Relaxed structures: amorphous Si59Sr33Ca8 oxynitride with 49% N

A learned potential made each cell by melting and quenching, and DFT then relaxed it at 0 K.

A cell of the glass, with its volume free (Ca4N28O29Si26Sr15), relaxed in r2SCAN+rVV10:
102
Lattice="11.2287 0 0 0 11.2287 0 0 0 11.2287" pbc="T T T"
Ca 5.056 9.216 0.062
Ca 2.245 0.134 0.227
O 2.501 2.467 0.211
N 8.324 9.178 0.186
O 11.119 11.09 0.196
Si 8.115 7.496 0.487
O 6.484 7.336 0.664
N 2.106 5.031 0.994
Si 7.684 10.416 1.223
Sr 6.896 3.935 1.342
O 5.872 1.686 1.365
Si 2.21 3.456 1.561
N 3.11 7.693 1.663
Si 10.669 10.658 1.671
O 11.002 9.003 1.817
O 5.108 5.323 2.035
N 6.189 10.242 1.987
O 3.664 0.004 2.126
Sr 10.045 4.48 2.124
Si 2.145 6.365 2.127
N 8.854 7.155 2.105
O 9.048 10.812 2.088
Si 5.276 0.416 2.353
N 0.935 2.896 2.56
O 3.531 3.322 2.634
N 0.509 6.484 2.603
Si 10.534 7.605 2.645
N 0.334 0.11 2.944
O 9.56 2.111 2.984
Sr 5.36 7.659 2.957
Sr 2.166 9.385 3.092
Si 11.114 1.74 3.232
Si 4.31 4.662 3.287
O 7.898 4.109 3.554
N 5.467 1.198 3.833
N 2.991 5.715 3.787
Si 8.412 7.508 3.771
Sr 2.855 1.522 4.136
O 7.469 8.829 4.11
N 9.995 7.89 4.249
Ca 7.776 2.057 4.414
O 7.338 6.45 4.418
Sr 9.54 10.326 4.441
N 5.371 4.406 4.552
Si 6.966 4.87 4.657
O 0.033 1.95 4.924
Sr 0.825 4.392 4.86
O 3.316 8.135 4.919
Si 5.482 0.41 5.272
Si 3.02 6.526 5.315
O 4.118 10.609 5.336
O 6.964 10.891 5.436
Si 7.097 9.241 5.736
O 9.992 5.079 5.848
O 2.472 2.905 6.128
O 1.459 6.462 6.071
Si 4.052 9.084 6.119
O 7.418 4.516 6.235
N 5.646 8.631 6.241
Si 10.491 1.68 6.418
O 9.09 2.625 6.395
N 10.133 0.06 6.532
O 5.402 1.394 6.536
Ca 10.401 7.251 6.479
N 8.459 8.933 6.654
Sr 4.738 3.691 6.84
Si 8.998 4.279 6.84
N 3.779 6.045 6.764
N 3.084 9.297 7.457
Si 9.519 9.994 7.499
Si 1.781 2.82 7.63
Si 2.278 6.025 7.586
N 0.214 2.237 7.666
O 10.862 9.039 7.784
Sr 1.19 10.962 7.909
O 1.735 4.494 8.025
Sr 6.332 7.4 8.299
Sr 4.82 11.093 8.274
N 9.247 4.632 8.457
N 2.698 1.852 8.69
N 1.83 6.998 8.884
Si 2.793 8.451 8.938
N 9.094 10.587 9.015
O 6.46 9.6 9.377
Sr 9.279 1.899 9.64
O 4.24 8.033 9.594
Si 5.994 3.847 9.737
N 4.348 3.805 9.803
N 6.785 5.277 9.768
Si 8.541 5.202 9.902
O 2.073 9.621 9.893
Sr 0.461 5.139 10.049
Si 7.851 10.147 10.007
Si 3.569 2.299 10.06
N 6.855 2.503 10.088
Sr 10.811 8.81 10.219
N 4.521 0.885 10.477
N 9.038 6.745 10.472
Si 6.103 1.284 10.983
N 7.437 0.221 11.086
O 9.136 4.141 11.11
Sr 4.168 6.07 11.064

A cell of the glass, with its volume free (Ca3N28O29Si27Sr14), relaxed in r2SCAN+rVV10:
101
Lattice="11.2767 0 0 0 11.2767 0 0 0 11.2767" pbc="T T T"
N 9.095 1.955 0.022
O 1.129 5.053 0.229
O 5.681 1.065 0.435
N 3.659 3.033 0.441
N 5.631 9.676 0.423
N 8.285 9.314 0.584
Sr 2.65 6.927 0.713
N 6.397 6.98 0.686
O 3.275 11.128 0.916
Si 10.529 1.972 1
Ca 7.2 2.957 0.952
Si 4.848 10.964 1.103
Si 6.791 8.675 1.215
O 10.67 3.599 1.486
Si 0.723 4.567 1.693
Si 3.707 3.629 2.018
Si 6.006 5.855 2.005
O 7.208 4.768 2.057
N 4.363 5.228 2.12
N 10.999 1.03 2.297
N 1.977 3.788 2.617
O 0.204 5.875 2.617
Sr 9.866 8.463 2.604
Sr 7.815 11.183 2.634
Sr 2.187 0.956 2.677
O 5.192 11.152 2.703
N 7.086 8.877 2.868
N 4.435 2.532 3.066
N 2.676 7.119 3.295
N 5.76 6.675 3.496
N 8.813 2.06 3.598
Sr 9.109 4.708 3.588
Si 4.979 1.139 3.743
Si 10.447 1.727 3.72
Si 4.084 6.218 3.667
Si 1.158 6.673 3.867
O 8.501 6.961 4.106
Si 7.009 7.703 4.065
O 11.22 3.142 4.265
Si 1.546 3.777 4.33
O 0.161 7.821 4.43
O 9.002 10.157 4.489
N 6.385 1.244 4.612
O 3.707 0.472 4.735
O 10.849 0.709 5.011
Si 7.81 2.07 4.97
N 1.293 5.364 5.022
N 2.402 2.788 5.334
N 4.037 5.558 5.252
Sr 5.158 3.512 5.504
N 7.702 3.682 5.514
Si 9.563 11.122 5.62
O 6.731 8.096 5.65
Si 3.012 1.388 6.008
Si 2.607 5.764 6.135
Sr 6.165 10.408 6.074
Sr 9.604 7.6 6.194
N 8.544 1.085 6.256
Sr 0.181 2.509 6.817
Sr 2.033 9.54 6.829
O 1.847 0.688 6.866
O 4.374 1.66 6.921
O 9.965 10.139 6.876
Si 7.973 4.272 7.032
Ca 5.388 6.797 6.981
N 2.937 7.199 7.053
O 9.004 5.47 7.265
O 2.085 4.919 7.557
O 6.368 4.671 7.753
Si 8.052 1.337 7.91
N 4.3 10.298 7.856
Si 4.801 0.594 8.234
N 6.593 0.6 8.316
N 8.08 3.036 8.307
Si 2.189 6.472 8.418
Si 10.15 10.403 8.524
N 9.549 0.75 8.771
N 0.674 7.086 8.821
N 0.391 9.916 8.903
O 10.879 3.163 9.119
O 6.21 7.15 9.139
Si 6.845 3.875 9.155
O 9.003 9.466 9.275
N 3.955 1.391 9.492
O 3.195 6.142 9.655
Sr 4.43 8.636 9.667
Sr 2.259 3.73 9.792
Sr 10.301 5.502 9.751
Si 10.15 1.929 9.905
Si 0.671 8.478 9.852
Sr 2.044 11.246 10.146
O 5.947 3.035 10.181
O 7.414 4.978 10.227
O 8.579 7.136 10.3
Si 7.033 6.599 10.39
Ca 7.374 10.967 10.381
O 2.179 8.778 10.465
Si 9.267 8.59 10.721
Si 4.668 2.103 10.788
O 0.233 1.561 10.937
N 10.843 8.291 11.146

A cell of the glass, with its volume free (Ca4N28O29Si26Sr15), relaxed in r2SCAN+rVV10:
102
Lattice="11.3179 0 0 0 11.3179 0 0 0 11.3179" pbc="T T T"
O 5.259 4.275 0.039
O 7.903 4.086 0.235
N 9.846 1.927 0.351
Si 2.818 7.47 0.551
Sr 10.701 8.86 0.639
O 2.478 1.622 0.863
N 6.633 6.418 0.912
N 1.177 4.089 1.007
Si 8.078 7.33 0.957
O 1.797 8.653 1.099
O 0.175 11.189 1.178
O 7.559 8.908 1.334
Sr 9.992 4.604 1.475
Si 10.411 0.955 1.655
Sr 7.458 2.125 1.786
Si 1.802 2.779 1.76
O 3.531 6.861 1.904
Ca 5.417 8.22 1.886
Ca 2.236 10.772 1.877
O 4.528 10.419 1.972
N 9.217 6.999 2.161
Sr 4.995 4.974 2.368
O 9.202 0.435 2.549
O 0.256 2.074 2.522
O 5.14 2.392 2.823
N 2.454 2.872 3.372
O 8.845 3.29 3.477
Sr 2.015 7.78 3.609
Sr 8.38 9.684 3.573
Si 4.633 10.65 3.565
Si 9.743 6.894 3.742
N 10.629 5.391 3.794
Si 3.964 2.112 3.906
O 10.719 8.168 4.033
N 3.449 0.459 4.11
Si 0.952 2.372 4.071
O 1.47 9.982 4.219
N 6.381 7.769 4.253
O 4.099 9.168 4.312
O 6.36 5.055 4.4
N 6.114 10.645 4.372
Si 9.783 4.002 4.568
O 0.902 1.038 4.936
N 0.116 3.45 5
Si 0.558 5.166 4.956
Si 5.655 9.064 4.964
N 2.115 5.755 5.096
Si 6.963 6.427 5.134
Si 2.076 11.18 5.089
N 8.72 6.66 5.166
O 4.488 2.591 5.376
Sr 7.076 2.908 5.431
O 8.709 1.08 5.84
Sr 4.307 4.903 5.996
N 9.159 4.156 6.158
Sr 0.023 8.93 6.249
O 8.345 9.641 6.222
N 11.263 5.973 6.414
Si 9.53 5.811 6.507
O 5.678 9.208 6.647
N 6.371 6.225 6.748
N 2.29 11.018 6.728
Sr 4.746 0.459 6.835
Si 1.648 6.164 6.789
Si 8.665 11.177 6.835
Ca 10.571 2.1 6.885
O 2.027 7.685 7.145
Si 7.135 9.372 7.384
O 10.167 11.016 7.481
N 2.418 4.993 7.752
N 7.307 11.05 7.946
N 9.002 6.328 8.053
Si 1.962 0.539 8.184
N 1.31 2.18 8.187
Si 7.204 6.459 8.174
O 6.016 2.103 8.28
Si 1.729 3.741 8.627
N 7.484 8.237 8.56
Si 7.283 1.297 8.808
N 10.591 8.661 8.814
N 8.878 1.894 8.885
O 3.411 0.58 8.985
Si 10.614 10.35 9.032
Si 9.222 7.711 9.15
Sr 2.149 8.808 9.21
N 0.875 10.955 9.2
Sr 9.149 4.29 9.463
N 6.728 5.501 9.461
Sr 4.221 5.884 9.562
O 0.446 4.343 9.661
O 2.717 3.779 10.046
N 9.523 10.783 10.264
Si 9.067 1.077 10.41
O 7.222 0.968 10.529
Sr 4.489 2.1 10.528
Sr 7.144 9.751 10.539
Ca 0.76 1.501 10.579
N 1.989 6.405 10.839
N 8.976 7.387 10.787
Si 1.571 4.806 10.88
O 3.987 8.13 10.905
Si 6.679 5.117 11.122

A cell of the glass, with its volume free (Ca3N28O30Si27Sr15), relaxed in r2SCAN+rVV10:
103
Lattice="11.4202 0 0 0 11.4202 0 0 0 11.4202" pbc="T T T"
Sr 6.977 8.196 0.199
N 11.299 10.864 0.167
O 1.321 6.749 0.251
O 2.355 0.507 0.397
Si 0.691 0.898 0.369
O 7.2 0.875 1.01
O 0.759 4.374 1.003
Ca 0.945 8.959 1.095
N 3.489 5.375 1.206
N 4.772 11.204 1.244
Sr 4.534 2.865 1.515
Si 1.794 5.627 1.45
O 5.165 7.608 1.487
Sr 9.408 0.055 1.676
Si 3.12 0.044 1.801
N 0.23 1.514 1.934
N 8.654 5.989 2.034
Si 6.345 11.401 2.037
O 5.892 5.134 2.226
Si 4.64 6.256 2.17
O 2.546 10.08 2.401
N 7.056 9.918 2.455
N 7.779 3.259 2.801
Sr 10.56 3.9 2.83
Si 7.446 4.957 2.824
N 3 1.383 2.869
Si 1.428 1.897 3.012
N 1.397 6.006 3.04
O 11.333 8.404 3.005
Sr 4.612 9.077 3.287
N 6.015 0.914 3.43
Si 8.884 6.634 3.646
N 4.041 6.684 3.702
Si 6.772 2.43 3.889
Si 0.314 7.116 3.917
Si 7.902 9.757 3.932
O 8.416 8.199 4.075
N 9.186 10.866 4.101
N 1.081 2.957 4.243
N 7.701 5.627 4.411
Si 2.549 6.29 4.427
O 5.596 3.355 4.521
N 10.343 6.281 4.496
O 10.084 1.96 4.727
Sr 0.298 9.99 4.96
Si 6.161 0.373 5.069
Si 9.053 0.726 5.157
N 1.499 7.472 5.156
N 7.519 1.561 5.345
N 6.719 10.154 5.282
Sr 5.479 5.624 5.436
Si 0.2 2.187 5.473
Sr 3.434 2.628 5.498
O 2.853 5.202 5.631
Sr 8.758 3.856 5.828
O 0.923 0.823 5.909
O 4.935 0.772 5.993
Ca 8.829 7.318 6.35
O 10.042 9.133 6.546
O 9.562 0.351 6.68
O 11.164 3.183 6.689
N 6.61 7.85 6.913
Si 6.667 9.527 6.945
Sr 0.378 5.526 7.043
Si 9.604 10.311 7.547
O 9.19 5.379 7.603
Sr 3.25 7.387 7.629
O 5.294 10.167 7.687
Sr 6.226 1.418 7.943
N 5.199 5.754 7.875
N 7.912 10.18 8.032
O 4.494 3.076 8.108
O 7.059 3.9 8.391
Si 6.131 7.071 8.384
Sr 10.428 1.788 8.709
Si 5.349 4.338 8.751
O 1.208 7.266 8.759
Si 8.214 5.054 8.865
N 10.53 10.636 8.88
O 7.502 6.51 9.246
Si 5.15 9.694 9.271
N 5.246 8.072 9.428
O 8.142 1.076 9.55
Ca 3.022 1.712 9.647
Si 7.9 10.885 9.66
N 0.566 4.876 9.791
O 3.121 6.055 9.948
Si 1.488 6.27 9.977
O 3.94 10.637 9.962
O 8.924 4.423 10.148
N 6.326 10.526 10.247
Si 10.478 9.958 10.414
N 5.366 4.492 10.463
O 5.093 1.558 10.578
N 0.529 2.094 10.591
Si 1.126 3.657 10.847
O 10.7 8.407 10.838
O 8.798 10.125 10.816
N 2.81 3.515 10.923
Si 3.799 4.882 10.906
Si 5.077 0.008 10.99
Sr 7.323 2.872 11.109
Sr 10.152 6.157 11.306

A cell of the glass, with its volume free (Ca4N28O29Si26Sr15), relaxed in r2SCAN+rVV10:
102
Lattice="11.2674 0 0 0 11.2674 0 0 0 11.2674" pbc="T T T"
O 5.252 9.053 0.043
Sr 3.021 9.941 0.351
N 9.11 5.463 0.539
Sr 11.013 3.939 0.561
O 8.374 1.869 0.837
Sr 6.997 3.873 0.774
Si 9.283 9.767 0.923
O 2.702 2.66 0.981
N 7.598 10.04 1.208
N 4.524 0.673 1.307
O 0.806 5.994 1.315
Si 0.339 0.927 1.406
N 10.22 11.141 1.453
Sr 5.453 7.272 1.574
O 1.755 8.437 1.678
N 1.773 0.283 1.97
Si 9.235 1.161 1.993
O 9.805 8.613 1.997
Si 3.132 1.32 2.059
Si 1.874 6.889 2.214
N 3.372 6.179 2.296
N 10.728 2.197 2.363
O 7.111 5.936 2.643
Sr 9.641 6.272 2.718
O 6.372 3.263 3.145
Sr 6.127 0.92 3.285
Sr 0.625 9.818 3.408
N 3.51 1.773 3.612
N 8.815 0.992 3.651
O 0.9 7.275 3.695
Sr 3.986 4.237 3.787
Sr 8.027 9.43 3.793
Si 9.914 2.299 3.897
O 5.852 7.798 4.021
Si 6.867 6.519 4.136
N 8.931 3.778 4.205
Si 7.211 3.694 4.458
O 8.272 7.159 4.676
O 11.01 5.243 4.771
O 2.595 10.42 4.774
Si 3.231 0.685 4.87
N 6.427 5.131 5.119
Si 0.498 6.625 5.116
O 4.809 0.258 5.317
N 10.846 2.563 5.358
Sr 3.946 8.43 5.392
Si 10.005 4.147 5.523
O 6.92 2.544 5.612
O 7.322 10.911 5.566
O 1.868 6.339 5.887
O 11.111 10.079 6.037
N 2.399 1.432 6.136
O 10.721 7.484 6.056
N 3.897 4.765 6.342
Ca 9.331 0.397 6.403
Si 0.973 2.269 6.435
Si 5.95 10.996 6.4
Si 5.527 5.054 6.64
N 9.389 4.758 6.94
Ca 8.221 6.95 6.939
Si 2.444 5.226 7.034
O 5.49 9.602 6.989
Si 10.701 8.89 7.11
N 1.322 3.869 7.193
Ca 1.731 10.65 7.17
Si 6.92 2.389 7.272
O 5.989 1.017 7.478
O 3.053 8.713 7.606
N 6.078 6.278 7.705
N 9.164 9.288 7.703
N 5.994 3.753 7.775
N 0.374 1.567 7.928
N 8.452 2.211 7.942
Sr 3.867 2.447 8.041
Ca 11.084 5.998 8.111
Si 9.074 3.768 8.326
N 0.523 8.413 8.314
N 2.236 6.089 8.483
Si 0.618 3.096 8.649
Si 2.097 7.817 8.578
Si 6.342 5.074 8.933
Sr 5.124 8.246 8.911
N 10.524 3.863 9.295
N 9.18 7.113 9.316
Si 8.891 8.834 9.342
N 7.943 4.641 9.376
O 1.954 3.249 9.755
O 7.293 9.187 9.774
Sr 9.634 0.893 9.937
O 2.557 8.047 10.144
O 3.295 0.983 10.201
O 5.56 5.546 10.305
Si 8.788 5.823 10.278
O 6.018 0.112 10.432
O 5.243 2.687 10.601
N 9.75 9.622 10.569
Si 2.102 1.982 10.846
Sr 3.157 5.333 10.865
Si 4.916 1.186 11.031
N 0.533 1.495 11.08
Sr 0.133 7.855 11.064
Si 6.591 9.964 11.109

A cell of the glass, with its volume free (Ca4N28O29Si26Sr15), relaxed in r2SCAN+rVV10:
102
Lattice="11.4838 0 0 0 11.4838 0 0 0 11.4838" pbc="T T T"
O 11.263 1.45 0.006
Si 9.797 0.621 0.133
O 10.595 7.672 0.202
N 10.137 10.473 0.169
O 7.603 5.167 0.636
O 1.682 6.583 0.637
Sr 6.597 1.037 0.915
Sr 2.017 2.311 1.168
Si 0.419 7.601 1.231
O 8.99 1.055 1.473
N 1.092 9.149 1.452
Si 4.205 10.688 1.476
O 5.857 10.272 1.59
O 4.354 6.049 1.713
N 4.017 0.872 1.783
Si 2.692 6.093 1.932
Si 7.566 4.373 2.05
O 2.184 4.564 2.178
O 6.762 2.987 2.297
Sr 8.702 7.106 2.252
N 11.188 6.877 2.598
O 8.277 9.447 2.581
Sr 10.499 10.425 2.71
O 9.033 4.257 2.752
N 6.052 7.977 2.805
Si 2.021 9.049 2.863
Si 6.697 9.533 2.891
O 6.691 5.413 3.018
Si 5.408 6.476 2.965
N 3.326 10.188 2.969
N 2.426 7.331 3.121
Si 3.269 0.527 3.319
N 1.715 1.166 3.332
Ca 8.632 2.002 3.402
Sr 11.45 4.379 3.431
Si 0.765 7.189 3.909
N 10.474 0.956 4.168
N 0.841 8.95 4.234
N 6.3 10.386 4.291
Sr 5.411 3.657 4.427
O 4.704 6.106 4.378
Si 0.528 1.434 4.473
N 4.275 1.082 4.646
Sr 4.618 8.702 4.971
Si 5.872 0.268 5.074
N 0.74 6.033 5.064
N 7.022 1.501 5.359
N 0.646 2.694 5.576
Ca 2.938 6.121 5.767
Si 1.201 9.21 5.897
O 1.41 10.867 5.969
Sr 9.64 1.088 6.435
Si 4.023 1.299 6.381
N 2.633 8.44 6.386
O 2.92 3.963 6.578
O 5.066 11.453 6.641
O 7.179 3.812 6.766
Si 6.666 2.236 6.863
Si 1.675 2.897 6.88
Sr 11.028 5.249 6.9
N 4.984 2.623 6.959
N 11.455 8.899 7.132
N 2.544 1.407 7.198
O 9.643 3.349 7.255
Si 1.667 11.434 7.53
N 4.587 5.653 7.598
O 8.745 5.865 7.636
Si 4.187 4.02 7.755
Si 8.398 4.285 7.765
Si 3.077 8.823 7.994
N 9.053 10.54 7.978
Sr 7.674 8.356 8.063
N 0.111 0.181 8.203
N 7.329 1.389 8.203
O 1.003 3.596 8.193
Si 10.7 10.192 8.173
N 4.718 8.453 8.363
N 2.66 10.423 8.448
Si 0.332 7.96 8.594
Si 5.004 6.791 8.795
O 11.368 6.448 8.938
O 1.967 7.89 8.92
Ca 4.803 11.038 9.004
Si 8.034 11.426 8.993
Sr 10.802 2.392 9.286
O 3.832 3.697 9.298
N 8.155 3.86 9.403
O 6.578 6.685 9.358
N 10.971 9.11 9.53
O 6.845 10.481 9.579
Si 7.586 2.312 9.687
Sr 2.178 5.537 9.783
N 8.71 1.033 10.247
Sr 9.011 6.042 10.199
O 4.295 6.472 10.264
Ca 5.805 4.635 10.534
O 6.234 2.379 10.563
O 8.456 8.387 10.574
Sr 1.34 10.469 10.793
Si 9.915 9.031 10.895
Sr 5.824 8.436 11.164
O 3.88 10.2 11.45
